Relaxed surfaces of Sc2Hf3Ge4 (Pnma)

Miller indices refer to the conventional cell with roughly a = 7.0 Å, b = 13.6 Å, c = 7.2 Å. A slab's termination, or an adsorbate's site, needn't be the most stable one. Unless it was free, the lattice is the bulk crystal's, which may come from another functional.

A (210) slab (48 Ge, 36 Hf and 24 Sc atoms, net moment 8.3 μB), relaxed in r2SCAN+rVV10:
108
Lattice="7.1662 0 0 0 27.8958 0 0 0 25.6894" pbc="T T F"
Ge 6.928 9.314 7.733
Ge 3.827 23.259 7.694
Sc 1.309 0.44 7.803
Ge 0.736 4.985 8.094
Hf 3.554 25.97 8.079
Hf 0.061 12.01 8.151
Ge 2.701 18.929 8.211
Sc 5.966 2.909 8.263
Ge 3.887 0.899 8.625
Ge 6.894 14.703 8.819
Hf 4.766 10.229 8.898
Hf 5.966 24.223 8.851
Ge 0.999 25.893 8.945
Ge 2.595 11.849 8.968
Sc 6.122 7.02 9.082
Sc 4.67 21.003 9.097
Hf 2.39 3.141 9.164
Hf 1.167 16.922 9.213
Hf 5.955 27.378 9.624
Hf 4.765 13.361 9.652
Ge 6.153 18.606 9.74
Ge 4.624 4.727 9.794
Hf 2.332 6.327 9.836
Hf 1.174 20.325 9.91
Sc 1.219 9.603 10.039
Sc 2.345 23.582 9.972
Ge 0.317 1.709 10.086
Ge 3.39 15.666 10.068
Ge 4.397 25.461 10.631
Ge 6.336 11.464 10.684
Hf 3.592 18.407 10.664
Ge 6.899 22.426 10.719
Hf 0.027 4.456 10.788
Ge 3.832 8.407 10.757
Sc 1.258 13.491 10.864
Sc 2.357 27.501 10.885
Sc 4.865 2.146 11.415
Ge 0.325 7.205 11.409
Sc 5.916 16.066 11.356
Ge 3.243 21.203 11.374
Hf 3.583 11.237 11.536
Hf 7.158 25.202 11.502
Ge 2.766 4.265 11.631
Ge 0.78 18.236 11.614
Ge 6.961 0.014 12.269
Hf 5.903 9.265 12.296
Ge 3.797 14.003 12.268
Hf 4.816 23.267 12.256
Sc 5.892 20.178 12.443
Sc 4.86 6.168 12.459
Ge 1.026 10.998 12.526
Hf 2.278 16.219 12.547
Ge 2.543 24.982 12.473
Hf 1.268 2.248 12.608
Hf 5.861 12.58 13.142
Hf 4.851 26.551 13.081
Ge 6.126 3.817 13.217
Sc 2.308 8.621 13.247
Ge 4.609 17.801 13.163
Sc 1.277 22.631 13.231
Ge 3.378 0.889 13.42
Hf 1.233 5.532 13.434
Ge 0.214 14.795 13.421
Hf 2.32 19.533 13.393
Ge 4.363 10.562 14.076
Ge 6.349 24.534 14.059
Hf 3.575 3.597 14.188
Hf 0 17.562 14.153
Ge 6.826 7.596 14.316
Sc 2.333 12.732 14.333
Ge 3.908 21.593 14.28
Sc 1.282 26.653 14.275
Sc 5.94 1.297 14.805
Sc 4.841 15.308 14.825
Ge 0.249 20.391 14.932
Hf 3.61 24.343 14.902
Ge 3.316 6.373 14.97
Hf 0.009 10.391 15.026
Ge 2.753 17.335 15.006
Ge 0.814 3.337 15.058
Ge 6.974 13.133 15.621
Sc 4.802 19.195 15.65
Ge 3.9 27.09 15.604
Sc 5.928 5.216 15.717
Hf 4.757 8.473 15.78
Ge 2.57 10.192 15.95
Hf 5.915 22.471 15.853
Ge 1.04 24.071 15.895
Hf 1.182 15.437 16.037
Hf 2.372 1.421 16.065
Hf 4.75 11.876 16.476
Hf 5.973 25.658 16.525
Sc 1.087 7.795 16.593
Sc 2.539 21.778 16.607
Ge 4.582 2.906 16.744
Ge 6.178 16.95 16.721
Hf 2.383 4.575 16.838
Hf 1.183 18.57 16.792
Ge 3.31 14.095 16.87
Ge 0.304 0.004 17.064
Sc 2.383 25.889 17.426
Ge 6.284 9.869 17.479
Hf 3.644 16.788 17.539
Hf 7.137 2.828 17.61
Ge 4.319 23.814 17.595
Sc 4.892 0.462 17.886
Ge 0.243 5.539 17.996
Ge 3.345 19.485 17.956
